Relaxed structures: I4/mmm Pt2Si(100) on I-42m Cu2CdGeTe4(001)

3 cells of Pt2Si(100) on 2 of Cu2CdGeTe4(001), with [001] along [100]; the film is strained by +4.2% and +3.3% in the plane and −4.9% along its normal. The learned potential PET-MAD placed the film on the substrate, for up to three pairs of terminations. DFT then relaxed up to 6 Å on each side of the interface, with the rest of the substrate held and the rest of the film rigid, and the same atoms of each slab alone.

The interface (8 Cd, 16 Cu, 8 Ge, 36 Pt, 18 Si and 32 Te atoms), relaxed in r2SCAN+rVV10:
118
Lattice="6.1527 0 0 0 12.3054 0 0 0 48" pbc="T T F"
Cu 3.08 0.031 7.425
Cu 3.08 6.184 7.425
Te 4.927 1.585 7.465
Te 1.264 4.595 7.467
Te 4.927 7.737 7.465
Te 1.264 10.747 7.467
Cd 3.074 3.067 9.04
Cd 3.074 9.22 9.04
Ge 6.15 6.15 9.156
Ge 6.15 12.302 9.156
Te 1.471 1.457 10.765
Te 4.674 4.692 10.763
Te 1.471 7.609 10.765
Te 4.674 10.845 10.763
Cu 3.076 0 12.098
Cu 0 3.076 12.098
Cu 3.076 6.153 12.098
Cu 0 9.229 12.098
Te 4.527 1.626 13.438
Te 1.626 4.527 13.438
Te 4.527 7.779 13.438
Te 1.626 10.679 13.438
Cd 0 0 15.082
Ge 3.076 3.076 15.082
Cd 0 6.153 15.082
Ge 3.076 9.229 15.082
Te 1.626 1.626 16.726
Te 4.527 4.527 16.726
Te 1.626 7.779 16.726
Te 4.527 10.679 16.726
Cu 3.076 0 18.067
Cu 0 3.076 18.067
Cu 3.076 6.153 18.067
Cu 0 9.229 18.067
Te 4.702 1.45 19.407
Te 1.45 4.702 19.407
Te 4.702 7.603 19.407
Te 1.45 10.855 19.407
Ge 0 0 21.051
Cd 3.076 3.076 21.051
Ge 0 6.153 21.051
Cd 3.076 9.229 21.051
Te 1.45 1.45 22.695
Te 4.702 4.702 22.695
Te 1.45 7.603 22.695
Te 4.702 10.855 22.695
Cu 3.076 0 24.036
Cu 0 3.076 24.036
Cu 3.076 6.153 24.036
Cu 0 9.229 24.036
Te 4.551 1.615 25.353
Te 1.604 4.533 25.383
Te 4.544 7.776 25.383
Te 1.598 10.694 25.352
Ge 3.004 2.961 27.014
Ge 3.156 9.363 27.014
Cd 6.142 12.293 27.025
Cd 6.149 6.151 27.073
Te 4.234 4.704 28.633
Te 1.86 7.67 28.637
Te 1.672 1.416 28.801
Te 4.409 10.959 28.824
Cu 6.141 3.191 29.314
Cu 6.143 9.232 29.304
Pt 1.403 0.043 31.29
Pt 4.74 0.089 31.297
Pt 4.643 4.187 31.255
Pt 1.488 8.259 31.253
Si 6.126 2.081 31.406
Pt 1.297 4.206 31.413
Si 6.141 6.219 31.404
Pt 4.828 8.231 31.405
Si 0.009 10.358 31.399
Si 3.068 0.066 33.061
Si 3.049 4.165 33.079
Si 3.082 8.279 33.08
Pt 1.608 2.102 33.197
Pt 4.522 2.132 33.182
Pt 4.523 6.184 33.212
Pt 1.609 6.26 33.212
Pt 1.607 10.31 33.18
Pt 4.527 10.336 33.194
Pt 1.513 0.057 35.032
Pt 4.619 0.077 35.032
Si 6.142 2.111 35.038
Pt 1.508 4.173 35.033
Pt 4.62 4.159 35.044
Si 6.142 6.221 35.048
Pt 1.511 8.285 35.044
Pt 4.623 8.268 35.034
Si 6.141 10.33 35.038
Si 3.066 0.072 36.924
Pt 1.556 2.12 36.916
Pt 4.575 2.119 36.917
Si 3.066 4.174 36.924
Pt 1.556 6.222 36.916
Pt 4.575 6.221 36.917
Si 3.066 8.275 36.924
Pt 1.556 10.323 36.916
Pt 4.575 10.323 36.917
Pt 1.444 0.068 38.752
Pt 4.686 0.067 38.753
Pt 1.444 4.17 38.752
Pt 4.686 4.169 38.753
Pt 1.444 8.271 38.752
Pt 4.686 8.271 38.753
Si 6.143 2.121 38.886
Si 6.143 6.222 38.886
Si 6.143 10.324 38.886
Si 3.065 0.07 40.623
Pt 1.704 2.118 40.554
Pt 4.429 2.119 40.552
Si 3.065 4.171 40.623
Pt 1.704 6.22 40.554
Pt 4.429 6.22 40.552
Si 3.065 8.273 40.623
Pt 1.704 10.322 40.554
Pt 4.429 10.322 40.552

The strained slab of I4/mmm Pt2Si(100) alone (36 Pt and 18 Si atoms), relaxed in r2SCAN+rVV10:
54
Lattice="6.1527 0 0 0 12.3054 0 0 0 22.4" pbc="T T F"
Si 6.138 2.124 6.501
Si 6.138 6.226 6.501
Si 6.138 10.328 6.501
Pt 1.336 0.074 6.609
Pt 4.787 0.074 6.608
Pt 1.336 4.175 6.609
Pt 4.787 4.175 6.608
Pt 1.336 8.277 6.609
Pt 4.787 8.277 6.608
Si 3.062 0.073 8.296
Si 3.062 4.175 8.296
Si 3.062 8.277 8.296
Pt 1.589 2.125 8.416
Pt 4.534 2.124 8.416
Pt 1.589 6.226 8.416
Pt 4.534 6.226 8.416
Pt 1.589 10.328 8.416
Pt 4.534 10.328 8.416
Pt 1.509 0.074 10.253
Pt 4.615 0.073 10.253
Si 6.138 2.124 10.251
Pt 1.509 4.175 10.253
Pt 4.615 4.175 10.253
Si 6.138 6.226 10.251
Pt 1.509 8.277 10.253
Pt 4.615 8.277 10.253
Si 6.138 10.328 10.251
Si 3.062 0.077 12.139
Pt 1.552 2.125 12.131
Pt 4.571 2.124 12.132
Si 3.062 4.178 12.139
Pt 1.552 6.226 12.131
Pt 4.571 6.226 12.132
Si 3.062 8.28 12.139
Pt 1.552 10.328 12.131
Pt 4.571 10.327 12.132
Pt 1.441 0.073 13.967
Pt 4.682 0.072 13.969
Pt 1.441 4.174 13.967
Pt 4.682 4.174 13.969
Pt 1.441 8.276 13.967
Pt 4.682 8.276 13.969
Si 6.139 2.125 14.101
Si 6.139 6.227 14.101
Si 6.139 10.329 14.101
Si 3.061 0.074 15.838
Pt 1.7 2.123 15.769
Pt 4.425 2.123 15.767
Si 3.061 4.176 15.838
Pt 1.7 6.224 15.769
Pt 4.425 6.225 15.767
Si 3.061 8.278 15.838
Pt 1.7 10.326 15.769
Pt 4.425 10.327 15.767
